Relaxed point defects in TiGeRu2 (Fm-3m)

Each is one defect in a periodic cell, named by the atoms that it adds and removes. Nearby atoms may have rearranged, and its site needn't be the most stable one. Unless it was free, the lattice is the bulk crystal's, which may come from another functional.

One interstitial Ru atom (Ge13Ru27Ti13, charge +2, atomic moments summing to 2 μB), loosely relaxed in r2SCAN:
53
Lattice="9.0587 -3.0196 0 0 -9.0587 -3.0196 -3.0196 0 -9.0587" pbc="T T T"
Ti 5.979 -12.039 -12.063
Ru 4.528 -10.548 -10.56
Ru -1.527 -7.548 -10.587
Ru 1.528 -7.544 -10.566
Ru 4.531 -7.529 -10.562
Ti 0.032 -9.074 -9.07
Ti 6.035 -9.062 -9.076
Ge 0.006 -6.043 -9.123
Ti 3.01 -6.016 -9.071
Ge 6.03 -6.037 -9.083
Ge 3.013 -3.042 -9.08
Ge 3.03 -9.064 -9.048
Ti 0.001 -3.023 -8.996
Ru -1.522 -7.589 -7.613
Ru 1.511 -7.558 -7.583
Ru 4.53 -7.55 -7.577
Ru -1.511 -4.581 -7.635
Ru 1.47 -4.552 -7.586
Ru 4.534 -4.54 -7.584
Ru -1.487 -1.496 -7.566
Ru 1.517 -1.495 -7.555
Ru 4.53 -10.579 -7.549
Ti -0.123 -6.177 -6.173
Ti 6.138 -6.132 -6.16
Ti 3.014 -2.981 -6.201
Ge -0.01 -9.065 -6.066
Ge 6.025 -9.07 -6.072
Ge 3.023 -6.037 -6.06
Ge -0.031 -2.973 -6.086
Ge 6.084 -3.003 -6.092
Ti 3.019 -8.934 -6.043
Ru 1.054 -4.723 -4.725
Ru 4.954 -4.672 -4.683
Ru 7.46 -7.557 -4.557
Ru 1.458 -7.543 -4.554
Ru 7.523 -10.579 -4.541
Ru 4.528 -7.544 -4.55
Ru 7.671 -4.535 -4.54
Ru 1.567 -1.508 -4.51
Ru 4.639 -10.455 -4.411
Ru 2.972 -4.016 -4.03
Ge 3.017 -9.02 -3.008
Ti 6.078 -9.002 -2.995
Ti 3.025 -6.187 -2.997
Ge -0.061 -6.057 -2.982
Ge 6.105 -6.057 -2.993
Ti -0.008 -3.017 -3.034
Ti 6.076 -3.026 -3.044
Ge 3.022 -2.472 -2.546
Ru 4.517 -4.502 -1.556
Ru 1.528 -4.5 -1.529
Ru 7.539 -4.519 -1.516
Ru 1.384 -1.391 -1.407

One interstitial Ru atom (Ge13Ru27Ti13, charge +4), loosely relaxed in r2SCAN:
53
Lattice="9.0587 -3.0196 0 0 -9.0587 -3.0196 -3.0196 0 -9.0587" pbc="T T T"
Ti 5.956 -12.039 -12.053
Ru 4.517 -10.529 -10.575
Ru 1.508 -7.554 -10.559
Ru -1.536 -7.542 -10.588
Ru 4.522 -7.544 -10.566
Ge 2.999 -9.068 -9.056
Ti 6.027 -9.069 -9.08
Ge 0.008 -6.069 -9.115
Ti 2.996 -6.014 -9.06
Ge 6.021 -6.046 -9.122
Ge 3.002 -3.028 -9.083
Ti -0.002 -9.077 -9.047
Ti -0.008 -3.006 -8.992
Ru -1.486 -4.594 -7.653
Ru -1.523 -7.569 -7.58
Ru 1.488 -7.556 -7.568
Ru 4.511 -7.572 -7.605
Ru 4.53 -4.553 -7.577
Ru 1.475 -4.541 -7.574
Ru -1.509 -1.5 -7.55
Ru 1.494 -1.488 -7.551
Ru 4.503 -10.544 -7.527
Ti 6.156 -6.259 -6.312
Ti 2.997 -2.959 -6.234
Ge 6.014 -9.089 -6.067
Ti -0.075 -6.107 -6.09
Ge 2.977 -6.059 -6.073
Ge 6.06 -2.918 -6.109
Ge -0.013 -9.042 -6.049
Ti 3.003 -8.951 -6.042
Ge -0.03 -2.984 -6.047
Ru 5.167 -4.819 -4.777
Ru 4.516 -7.539 -4.562
Ru 7.463 -7.544 -4.576
Ru 1.221 -4.6 -4.644
Ru 7.501 -10.559 -4.537
Ru 1.453 -7.535 -4.535
Ru 7.609 -4.5 -4.503
Ru 1.543 -1.53 -4.508
Ru 4.584 -10.471 -4.434
Ru 3.348 -4.036 -4.093
Ge 3.007 -9.021 -3.01
Ti 6.047 -9.006 -3.009
Ti 3 -6.189 -2.99
Ge -0.043 -6.016 -3.032
Ti -0.032 -3.022 -3.049
Ti 6.038 -2.981 -2.997
Ge 6.084 -6.106 -2.893
Ge 2.922 -2.537 -2.562
Ru 1.545 -4.506 -1.558
Ru 4.503 -4.488 -1.512
Ru 7.526 -4.507 -1.513
Ru 1.371 -1.378 -1.396

One interstitial Ru atom (Ge13Ru27Ti13, charge -2), loosely relaxed in r2SCAN:
53
Lattice="9.0587 -3.0196 0 0 -9.0587 -3.0196 -3.0196 0 -9.0587" pbc="T T T"
Ru 4.564 -10.52 -10.596
Ru -1.517 -7.542 -10.574
Ru 1.514 -7.529 -10.57
Ru 4.537 -7.543 -10.544
Ti 6.046 -9.053 -9.051
Ti 0.02 -9.043 -9.062
Ge 3.032 -9.007 -9.052
Ge 0.006 -6.039 -9.102
Ge 6.034 -6.029 -9.067
Ge 3.015 -3.05 -9.121
Ti 3.017 -6.014 -9.045
Ti -0.019 -3.031 -8.993
Ti 6.019 -3.016 -9.045
Ru -1.534 -7.58 -7.597
Ru 1.51 -7.511 -7.566
Ru -1.503 -4.562 -7.605
Ru 1.468 -4.528 -7.562
Ru 4.533 -4.529 -7.563
Ru 1.437 -1.418 -7.617
Ru 4.564 -10.494 -7.543
Ru 4.533 -7.519 -7.55
Ru -1.501 -1.492 -7.549
Ti 2.959 -2.797 -6.381
Ge 0.001 -9.06 -6.052
Ti -0.109 -6.121 -6.134
Ti 6.116 -6.093 -6.116
Ge 6.018 -9.068 -6.042
Ti 3.02 -9.006 -6.035
Ge 3.018 -6.05 -6.035
Ge 0.001 -3.017 -6.024
Ge 6.054 -3.034 -6.04
Ru 1.05 -4.855 -4.556
Ru 7.509 -10.605 -4.533
Ru 4.571 -10.516 -4.466
Ru 1.45 -7.604 -4.529
Ru 4.498 -7.579 -4.527
Ru 7.415 -7.585 -4.537
Ru 5.013 -4.81 -4.507
Ru 7.713 -4.529 -4.538
Ru 3.005 -3.783 -4.542
Ru 1.572 -1.38 -4.513
Ti 3.017 -6.028 -3.069
Ti 0.037 -3.042 -3.086
Ti 6.071 -3.03 -3.066
Ge 2.984 -8.991 -3.036
Ti 6.036 -9.021 -3.026
Ge -0.07 -6.098 -2.942
Ge 6.139 -6.106 -2.913
Ge 3.024 -2.789 -2.587
Ru 1.501 -4.534 -1.5
Ru 4.546 -4.537 -1.511
Ru 7.568 -4.526 -1.503
Ru 1.453 -1.466 -1.453

One interstitial Ru atom (Ge13Ru27Ti13, charge -4), loosely relaxed in r2SCAN:
53
Lattice="9.0587 -3.0196 0 0 -9.0587 -3.0196 -3.0196 0 -9.0587" pbc="T T T"
Ti 6 -12.047 -12.067
Ru 4.552 -10.528 -10.613
Ru -1.526 -7.548 -10.56
Ru 4.553 -7.579 -10.535
Ru 1.499 -7.542 -10.55
Ti 6.032 -9.075 -9.052
Ge 3.004 -9.009 -9.068
Ge -0.007 -6.064 -9.1
Ge 6.009 -6.01 -9.087
Ge 2.992 -3.032 -9.135
Ti -0.016 -9.047 -9.028
Ti 2.996 -6.014 -9.025
Ti -0.029 -3.02 -9.005
Ru 4.529 -10.373 -7.554
Ru -1.545 -7.567 -7.558
Ru 4.51 -7.491 -7.56
Ru -1.474 -4.586 -7.629
Ru 1.451 -4.542 -7.573
Ru 4.485 -4.5 -7.609
Ru -1.529 -1.461 -7.568
Ru 1.365 -1.397 -7.611
Ru 1.495 -7.51 -7.538
Ti 2.871 -2.823 -6.372
Ti 6.153 -6.113 -6.245
Ge -0.013 -9.044 -6.057
Ti -0.084 -6.057 -6.072
Ge 6.002 -9.059 -6.033
Ti 3.006 -8.99 -6.037
Ge 3.035 -5.996 -5.991
Ge 5.962 -3.067 -5.985
Ge 0 -3.02 -6.022
Ru 7.498 -10.58 -4.555
Ru 3.53 -3.711 -4.56
Ru 4.529 -10.576 -4.486
Ru 4.475 -7.688 -4.511
Ru 1.44 -7.551 -4.529
Ru 7.457 -7.559 -4.515
Ru 5.211 -5.141 -4.52
Ru 1.236 -4.668 -4.529
Ru -1.306 -1.52 -4.53
Ru 1.602 -1.429 -4.515
Ti 2.992 -6.009 -3.073
Ti 0.023 -3.028 -3.077
Ti 5.989 -3.032 -3.112
Ti 6.025 -9.073 -3.028
Ge 2.962 -8.987 -3.033
Ge -0.046 -6.059 -3.016
Ge 6.148 -6.159 -2.747
Ge 2.899 -2.848 -2.634
Ru 1.47 -4.539 -1.499
Ru 4.494 -4.537 -1.506
Ru 7.553 -4.505 -1.517
Ru 1.439 -1.435 -1.46

One interstitial Ru atom (Ge13Ru27Ti13, charge +3, atomic moments summing to 1 μB), loosely relaxed in r2SCAN:
53
Lattice="9.0587 -3.0196 0 0 -9.0587 -3.0196 -3.0196 0 -9.0587" pbc="T T T"
Ru 4.532 -10.553 -10.558
Ru -1.517 -7.553 -10.579
Ru 1.534 -7.54 -10.569
Ru 4.539 -7.518 -10.563
Ti 0.039 -9.082 -9.077
Ge 3.044 -9.057 -9.052
Ti 6.037 -9.055 -9.072
Ge 0.006 -6.035 -9.133
Ti 3.018 -6.016 -9.073
Ge 6.036 -6.031 -9.07
Ge 3.024 -3.04 -9.085
Ti 0.007 -3.019 -8.994
Ru -1.528 -7.603 -7.626
Ru 1.514 -7.565 -7.597
Ru 4.539 -7.547 -7.568
Ru -1.519 -4.569 -7.616
Ru 1.474 -4.558 -7.588
Ru 4.537 -4.537 -7.584
Ru -1.486 -1.499 -7.562
Ru 1.531 -1.491 -7.556
Ru 4.526 -10.591 -7.545
Ti -0.152 -6.234 -6.266
Ti 3.029 -2.967 -6.215
Ge -0.001 -9.077 -6.063
Ge 6.026 -9.057 -6.062
Ti 6.128 -6.096 -6.112
Ge 3.049 -6.046 -6.077
Ge 6.066 -3.037 -6.087
Ge -0.01 -2.947 -6.091
Ti 3.027 -8.939 -6.036
Ru 0.952 -4.836 -4.765
Ru 1.471 -7.546 -4.562
Ru 4.847 -4.622 -4.637
Ru 7.543 -10.567 -4.542
Ru 4.542 -7.538 -4.541
Ru 7.494 -7.534 -4.544
Ru 7.657 -4.543 -4.544
Ru 1.58 -1.481 -4.499
Ru 4.654 -10.444 -4.406
Ru 2.76 -4.023 -4.07
Ti 9.024 -12.04 -3.01
Ge 3.021 -9.021 -3.008
Ti 6.093 -8.991 -3
Ti 3.042 -6.188 -2.985
Ge 6.093 -6.032 -3.006
Ti 0.021 -2.989 -3.01
Ti 6.083 -3.031 -3.045
Ge -0.049 -6.079 -2.921
Ge 3.084 -2.498 -2.559
Ru 4.51 -4.494 -1.567
Ru 1.532 -4.488 -1.501
Ru 7.556 -4.517 -1.52
Ru 1.416 -1.405 -1.416

One interstitial Ru atom (Ge13Ru27Ti13, charge +1, atomic moments summing to 1 μB), loosely relaxed in r2SCAN:
53
Lattice="9.0587 -3.0196 0 0 -9.0587 -3.0196 -3.0196 0 -9.0587" pbc="T T T"
Ti 5.978 -12.04 -12.059
Ru 4.53 -10.548 -10.563
Ru -1.529 -7.544 -10.59
Ru 1.527 -7.54 -10.568
Ru 4.528 -7.537 -10.562
Ti 0.03 -9.067 -9.071
Ti 6.035 -9.063 -9.079
Ge 0.004 -6.046 -9.12
Ti 3.011 -6.012 -9.069
Ge 6.028 -6.038 -9.091
Ge 3.015 -3.041 -9.082
Ge 3.028 -9.062 -9.049
Ti -0.001 -3.021 -8.991
Ru 4.523 -10.567 -7.55
Ru -1.525 -7.58 -7.61
Ru 1.511 -7.551 -7.58
Ru 4.527 -7.547 -7.577
Ru -1.509 -4.577 -7.642
Ru 1.469 -4.55 -7.579
Ru 4.537 -4.544 -7.581
Ru -1.487 -1.49 -7.564
Ru 1.514 -1.493 -7.553
Ti -0.12 -6.16 -6.154
Ti 6.149 -6.141 -6.177
Ti 3.016 -2.981 -6.205
Ge -0.009 -9.062 -6.064
Ge 6.021 -9.076 -6.069
Ge 3.016 -6.038 -6.052
Ge -0.034 -2.98 -6.072
Ge 6.087 -3.013 -6.074
Ti 3.016 -8.943 -6.041
Ru 1.067 -4.7 -4.707
Ru 4.984 -4.721 -4.685
Ru 4.518 -7.556 -4.552
Ru 7.435 -7.556 -4.556
Ru 1.448 -7.544 -4.551
Ru 7.517 -10.585 -4.547
Ru 7.688 -4.523 -4.542
Ru 1.567 -1.5 -4.513
Ru 4.628 -10.461 -4.412
Ru 3.026 -4.008 -4.062
Ti 6.065 -3.033 -3.052
Ge 3.016 -9.014 -3.011
Ti 6.073 -9.006 -2.998
Ti 3.02 -6.176 -3.009
Ge 6.111 -6.051 -2.981
Ge -0.066 -6.046 -3
Ti -0.012 -3.023 -3.045
Ge 3.011 -2.497 -2.531
Ru 1.53 -4.502 -1.535
Ru 4.514 -4.504 -1.54
Ru 7.539 -4.519 -1.511
Ru 1.389 -1.39 -1.41

One interstitial Ru atom (Ge13Ru27Ti13, charge -1, atomic moments summing to 1 μB), loosely relaxed in r2SCAN:
53
Lattice="9.0587 -3.0196 0 0 -9.0587 -3.0196 -3.0196 0 -9.0587" pbc="T T T"
Ru 4.568 -10.535 -10.586
Ru -1.49 -7.564 -10.56
Ru 1.533 -7.515 -10.587
Ru 4.53 -7.512 -10.546
Ti 0.041 -9.05 -9.08
Ge 3.043 -9.022 -9.063
Ge 0.014 -6.032 -9.132
Ti 3.046 -6.023 -9.054
Ge 6.065 -6.035 -9.067
Ge 3.065 -3.005 -9.124
Ti 6.036 -9.045 -9.005
Ti 0.015 -3.008 -8.987
Ru -1.565 -7.605 -7.617
Ru 1.534 -7.508 -7.609
Ru -1.52 -4.519 -7.571
Ru 1.521 -4.51 -7.597
Ru 4.562 -4.542 -7.598
Ru 1.522 -1.459 -7.588
Ru 4.518 -10.606 -7.544
Ru 4.547 -7.534 -7.539
Ru -1.478 -1.508 -7.543
Ti -0.105 -6.161 -6.334
Ti 3.117 -2.924 -6.34
Ge 6.064 -3.053 -6.064
Ge 0.027 -9.06 -6.044
Ti 3.024 -9.018 -6.046
Ge 6.028 -9.047 -6.038
Ge 3.017 -6.012 -6.028
Ti 6.062 -6.032 -6.048
Ge 0.047 -3.009 -6.022
Ru 0.817 -5.219 -4.572
Ru 4.619 -10.49 -4.478
Ru 7.591 -10.538 -4.524
Ru 1.539 -7.676 -4.526
Ru 4.506 -7.519 -4.533
Ru 7.42 -7.51 -4.53
Ru 4.734 -4.546 -4.509
Ru 7.632 -4.524 -4.545
Ru 2.346 -3.727 -4.49
Ru 1.53 -1.326 -4.524
Ti 3.032 -6.004 -3.063
Ti 0.047 -3.015 -3.054
Ti 0.038 -9.069 -3.035
Ge 3.033 -9.027 -3.017
Ti 6.055 -8.983 -3.026
Ge 6.078 -6.023 -3.023
Ti 6.115 -3.023 -3.033
Ge -0.052 -6.096 -2.719
Ge 3.195 -2.877 -2.62
Ru 1.541 -4.523 -1.455
Ru 4.597 -4.534 -1.492
Ru 7.599 -4.526 -1.524
Ru 1.515 -1.516 -1.48

One interstitial Ru atom (Ge13Ru27Ti13, charge -3, atomic moments summing to 1 μB), loosely relaxed in r2SCAN:
53
Lattice="9.0587 -3.0196 0 0 -9.0587 -3.0196 -3.0196 0 -9.0587" pbc="T T T"
Ti 5.999 -12.038 -12.066
Ru 4.534 -10.525 -10.608
Ru -1.532 -7.543 -10.565
Ru 4.546 -7.583 -10.532
Ru 1.494 -7.549 -10.55
Ti 6.029 -9.073 -9.057
Ge 2.991 -9.021 -9.06
Ge -0.006 -6.067 -9.099
Ge 6.007 -6.014 -9.088
Ge 2.994 -3.026 -9.133
Ti -0.018 -9.05 -9.035
Ti 2.992 -6.017 -9.023
Ti -0.027 -3.017 -9.009
Ru 4.53 -10.374 -7.552
Ru -1.54 -7.557 -7.557
Ru 4.506 -7.497 -7.566
Ru -1.471 -4.589 -7.628
Ru 1.455 -4.548 -7.571
Ru 4.498 -4.497 -7.609
Ru -1.518 -1.463 -7.568
Ru 1.387 -1.415 -7.616
Ru 1.493 -7.525 -7.54
Ti 2.871 -2.855 -6.366
Ti 6.146 -6.12 -6.26
Ge -0.016 -9.04 -6.057
Ti -0.069 -6.039 -6.06
Ge 6.006 -9.06 -6.04
Ti 3 -9.001 -6.04
Ge 3.028 -6.002 -6.003
Ge -0.02 -3.016 -6.037
Ge 5.979 -3.046 -6
Ru 7.503 -10.576 -4.556
Ru 4.526 -10.579 -4.493
Ru 4.481 -7.704 -4.519
Ru 7.461 -7.558 -4.516
Ru 1.447 -7.526 -4.53
Ru 5.193 -5.18 -4.525
Ru 1.266 -4.588 -4.526
Ru 3.615 -3.705 -4.549
Ru -1.331 -1.509 -4.532
Ru 1.572 -1.48 -4.516
Ti 2.992 -6.01 -3.064
Ti 5.995 -3.025 -3.083
Ti 6.022 -9.069 -3.035
Ge 2.965 -8.99 -3.033
Ge -0.039 -6.04 -3.028
Ti -0.01 -3.022 -3.047
Ge 6.145 -6.157 -2.74
Ge 2.882 -2.86 -2.638
Ru 1.47 -4.534 -1.496
Ru 4.494 -4.536 -1.499
Ru 7.547 -4.503 -1.509
Ru 1.431 -1.429 -1.46

One interstitial Ti atom (Ge13Ru26Ti14, charge +2), loosely relaxed in r2SCAN:
53
Lattice="9.0587 -3.0196 0 0 -9.0587 -3.0196 -3.0196 0 -9.0587" pbc="T T T"
Ru 4.635 -10.533 -10.568
Ru 4.575 -7.595 -10.509
Ru -1.506 -7.54 -10.546
Ru 1.49 -7.549 -10.545
Ge 3.02 -3.052 -9.157
Ge 0.003 -6.049 -9.059
Ti -0.066 -3.058 -9.071
Ti 6.064 -9.08 -9.019
Ti -0.056 -9.027 -9.022
Ge 3.029 -8.946 -9.011
Ti 3.007 -6.023 -9.015
Ge 6.029 -6.045 -9.048
Ti 6.022 -3.022 -9.036
Ru 1.176 -1.353 -7.714
Ru 4.518 -10.595 -7.518
Ru 1.481 -7.557 -7.536
Ru 4.541 -7.553 -7.529
Ru -1.521 -7.545 -7.515
Ru -1.505 -4.553 -7.544
Ru 1.491 -4.503 -7.53
Ru 4.487 -4.539 -7.507
Ru -1.584 -1.513 -7.548
Ti 2.661 -2.431 -6.616
Ge 2.972 -6.196 -6.054
Ti 6.091 -6.097 -6.082
Ge 0.001 -9.06 -6.013
Ti 3.017 -9.081 -6.038
Ge 6.014 -9.064 -6.003
Ti -0.042 -6.034 -6.028
Ge -0.077 -3.031 -6.009
Ge 6.1 -3.027 -6.019
Ti 3.515 -3.814 -5.221
Ru 4.5 -10.559 -4.515
Ru 7.535 -10.563 -4.501
Ru 4.523 -7.584 -4.505
Ru 7.495 -7.571 -4.508
Ru 1.459 -7.536 -4.528
Ru 1.372 -4.55 -4.506
Ru 7.66 -4.521 -4.497
Ru 1.536 -1.508 -4.542
Ru 5.029 -4.805 -4.274
Ge 2.917 -8.933 -3.113
Ti 3.028 -5.987 -3.059
Ti 6.011 -9.107 -2.968
Ge 0.003 -6.033 -3.01
Ti -0.002 -3.019 -3.007
Ti 6.086 -2.978 -2.963
Ge 6.161 -6.231 -2.81
Ge 2.978 -2.983 -2.847
Ru 4.54 -4.555 -1.469
Ru 1.501 -4.549 -1.489
Ru 7.569 -4.531 -1.472
Ru 1.474 -1.511 -1.501

One interstitial Ti atom (Ge13Ru26Ti14, charge +4), loosely relaxed in r2SCAN:
53
Lattice="9.0587 -3.0196 0 0 -9.0587 -3.0196 -3.0196 0 -9.0587" pbc="T T T"
Ti 5.953 -12.013 -12.034
Ru 4.519 -10.535 -10.556
Ru 1.519 -7.552 -10.557
Ru -1.518 -7.548 -10.584
Ru 4.546 -7.538 -10.564
Ti 6.034 -9.06 -9.077
Ge 0.007 -6.04 -9.123
Ti 3.011 -6.026 -9.084
Ge 6.015 -6.047 -9.086
Ge 3.017 -3.051 -9.11
Ti 0.007 -9.082 -9.044
Ge 3.016 -9.066 -9.036
Ti -0.014 -3.021 -8.977
Ru 4.512 -10.634 -7.561
Ru -1.53 -7.567 -7.597
Ru 1.501 -7.564 -7.577
Ru 4.527 -7.569 -7.576
Ru -1.503 -4.568 -7.631
Ru 4.523 -4.556 -7.594
Ru 1.47 -4.546 -7.613
Ru 1.515 -1.493 -7.559
Ru -1.507 -1.499 -7.547
Ti 2.988 -2.967 -6.29
Ti 6.143 -6.164 -6.178
Ge 6.036 -9.082 -6.071
Ge -0.037 -9.044 -6.066
Ti 3.018 -8.94 -6.054
Ti -0.096 -6.128 -6.139
Ge 3.011 -6.044 -6.067
Ge -0.02 -2.974 -6.072
Ge 6.071 -2.996 -6.094
Ru 4.896 -4.76 -4.736
Ru 1.23 -4.677 -4.733
Ru 4.545 -7.571 -4.55
Ru 1.469 -7.539 -4.554
Ru 7.531 -10.57 -4.54
Ru 7.51 -7.537 -4.544
Ru 7.629 -4.525 -4.53
Ru 1.561 -1.564 -4.481
Ru 4.66 -10.448 -4.404
Ti 3.139 -3.924 -3.983
Ti 6.048 -3.024 -3.05
Ge 3.014 -9.034 -2.998
Ti 6.097 -8.994 -2.999
Ti 3.008 -6.252 -3.014
Ge 6.091 -6.08 -2.966
Ge -0.026 -6.037 -3.01
Ti 0.008 -3.025 -3.039
Ge 2.937 -2.409 -2.427
Ru 1.534 -4.5 -1.561
Ru 4.498 -4.494 -1.612
Ru 7.525 -4.519 -1.525
Ru 1.316 -1.341 -1.36

One interstitial Ti atom (Ge13Ru26Ti14, charge -2), loosely relaxed in r2SCAN:
53
Lattice="9.0587 -3.0196 0 0 -9.0587 -3.0196 -3.0196 0 -9.0587" pbc="T T T"
Ti 6.002 -12.059 -12.067
Ru 4.549 -10.527 -10.573
Ru -1.529 -7.563 -10.558
Ru 1.547 -7.524 -10.567
Ru 4.55 -7.529 -10.563
Ti 0.043 -9.062 -9.065
Ti 6.047 -9.032 -9.062
Ge -0.001 -6.022 -9.121
Ti 3.018 -6.007 -9.088
Ge 6.047 -6.034 -9.063
Ge 3.033 -3.033 -9.087
Ge 3.052 -9.042 -9.043
Ti 0.004 -3.01 -8.984
Ru 1.488 -4.519 -7.66
Ru -1.566 -7.601 -7.621
Ru 1.516 -7.532 -7.604
Ru 4.536 -7.517 -7.551
Ru -1.52 -4.555 -7.576
Ru 4.545 -4.537 -7.597
Ru 4.535 -10.572 -7.546
Ru -1.482 -1.501 -7.533
Ru 1.521 -1.46 -7.544
Ti -0.159 -6.237 -6.251
Ti 3.014 -2.954 -6.208
Ge 0.008 -9.08 -6.059
Ti 6.109 -6.085 -6.086
Ge 6.048 -3.033 -6.075
Ge 6.02 -9.054 -6.045
Ti 3.028 -8.938 -6.031
Ge 3.031 -5.999 -6.028
Ge 0.051 -2.978 -6.009
Ru 0.988 -4.965 -4.876
Ru 4.825 -4.619 -4.649
Ru 7.528 -10.587 -4.546
Ru 1.472 -7.645 -4.542
Ru 4.523 -7.541 -4.539
Ru 7.433 -7.528 -4.53
Ru 7.686 -4.521 -4.543
Ru 1.603 -1.441 -4.483
Ru 4.638 -10.448 -4.391
Ti 2.695 -4.073 -4.124
Ti 0.07 -3.042 -3.059
Ge 3.016 -9.022 -2.997
Ti 6.094 -8.985 -2.997
Ti 2.986 -6.171 -2.99
Ge -0.003 -6.022 -2.956
Ge 6.085 -6.02 -3.02
Ti 6.059 -3.05 -3.05
Ge 3.104 -2.531 -2.6
Ru 4.516 -4.493 -1.569
Ru 1.561 -4.469 -1.468
Ru 7.562 -4.525 -1.523
Ru 1.429 -1.443 -1.418

One interstitial Ti atom (Ge13Ru26Ti14, charge -4), loosely relaxed in r2SCAN:
53
Lattice="9.0587 -3.0196 0 0 -9.0587 -3.0196 -3.0196 0 -9.0587" pbc="T T T"
Ti 5.945 -12.027 -12.04
Ru 4.516 -10.51 -10.559
Ru -1.538 -7.558 -10.571
Ru 1.525 -7.574 -10.565
Ru 4.513 -7.535 -10.575
Ti 0.021 -9.072 -9.069
Ti 6.022 -9.051 -9.083
Ge 0.016 -6.053 -9.105
Ti 2.977 -6.017 -9.065
Ge 5.98 -6.037 -9.109
Ge 3.021 -3.046 -9.071
Ge 3.012 -9.046 -9.025
Ti 0.001 -2.981 -8.992
Ru -1.527 -7.56 -7.603
Ru 4.523 -7.515 -7.586
Ru -1.476 -4.586 -7.648
Ru 4.523 -4.526 -7.641
Ru -1.499 -1.492 -7.56
Ru 1.495 -1.469 -7.552
Ru 4.509 -10.489 -7.528
Ru 1.475 -7.548 -7.549
Ru 1.497 -4.534 -7.546
Ti 6.181 -6.212 -6.252
Ti 3.017 -2.953 -6.174
Ge -0.047 -9.05 -6.07
Ge 6.045 -9.086 -6.074
Ti -0.052 -6.102 -6.092
Ge 0.001 -3.002 -6.054
Ti 3.005 -8.95 -6.008
Ge 2.993 -5.985 -5.986
Ge 6.021 -2.976 -6.042
Ru 5.03 -4.877 -4.889
Ru 7.46 -7.56 -4.573
Ru 1.221 -4.622 -4.619
Ru 7.684 -4.528 -4.563
Ru 7.601 -10.575 -4.544
Ru 4.783 -10.542 -4.473
Ru 4.522 -7.631 -4.549
Ru 1.478 -7.541 -4.523
Ru 1.569 -1.536 -4.503
Ti 3.33 -4.001 -4.035
Ge 3.005 -9.115 -3.106
Ti -0.041 -3.038 -3.052
Ti 6.028 -3.049 -3.079
Ti 6.073 -9.016 -3.02
Ti 3.032 -6.173 -2.977
Ge -0.03 -6.03 -3.014
Ge 6.02 -6.033 -2.987
Ge 2.919 -2.438 -2.466
Ru 1.514 -4.497 -1.54
Ru 4.45 -4.482 -1.47
Ru 7.423 -4.53 -1.548
Ru 1.183 -1.383 -1.41

One interstitial Ti atom (Ge13Ru26Ti14, charge +3, atomic moments summing to 1 μB), relaxed in r2SCAN:
53
Lattice="9.0587 -3.0196 0 0 -9.0587 -3.0196 -3.0196 0 -9.0587" pbc="T T T"
Ru 4.616 -10.537 -10.567
Ru 1.487 -7.55 -10.546
Ru 4.569 -7.592 -10.508
Ru -1.508 -7.542 -10.546
Ge 3.023 -3.048 -9.16
Ge 0.002 -6.051 -9.058
Ti -0.065 -3.064 -9.073
Ti 6.06 -9.086 -9.018
Ti -0.052 -9.03 -9.018
Ge 3.028 -8.942 -9.014
Ti 3.007 -6.025 -9.011
Ge 6.033 -6.049 -9.044
Ti 6.022 -3.026 -9.03
Ru 1.181 -1.338 -7.74
Ru 4.522 -10.613 -7.522
Ru 1.483 -7.558 -7.536
Ru 4.543 -7.559 -7.527
Ru -1.516 -7.547 -7.517
Ru -1.51 -4.551 -7.545
Ru 1.494 -4.506 -7.525
Ru 4.49 -4.539 -7.498
Ru -1.569 -1.514 -7.544
Ti 2.632 -2.422 -6.627
Ge 2.976 -6.203 -6.051
Ti 6.092 -6.094 -6.075
Ge 0 -9.059 -6.013
Ti 3.021 -9.085 -6.04
Ge 6.02 -9.066 -6.005
Ti -0.038 -6.033 -6.03
Ge -0.071 -3.031 -6.011
Ge 6.098 -3.025 -6.024
Ti 3.494 -3.796 -5.238
Ru 4.508 -10.561 -4.52
Ru 7.541 -10.561 -4.499
Ru 4.528 -7.578 -4.504
Ru 7.506 -7.566 -4.511
Ru 1.464 -7.535 -4.531
Ru 1.38 -4.557 -4.498
Ru 7.645 -4.524 -4.5
Ru 1.538 -1.513 -4.536
Ru 5.003 -4.791 -4.263
Ge 2.906 -8.928 -3.121
Ti 6.017 -9.088 -2.986
Ge -0.001 -6.04 -3.003
Ti 3.028 -5.997 -3.043
Ti 0 -3.017 -3.007
Ti 6.099 -2.979 -2.955
Ge 6.163 -6.221 -2.81
Ge 2.98 -2.99 -2.84
Ru 1.5 -4.552 -1.49
Ru 4.54 -4.555 -1.466
Ru 7.571 -4.536 -1.466
Ru 1.474 -1.508 -1.5
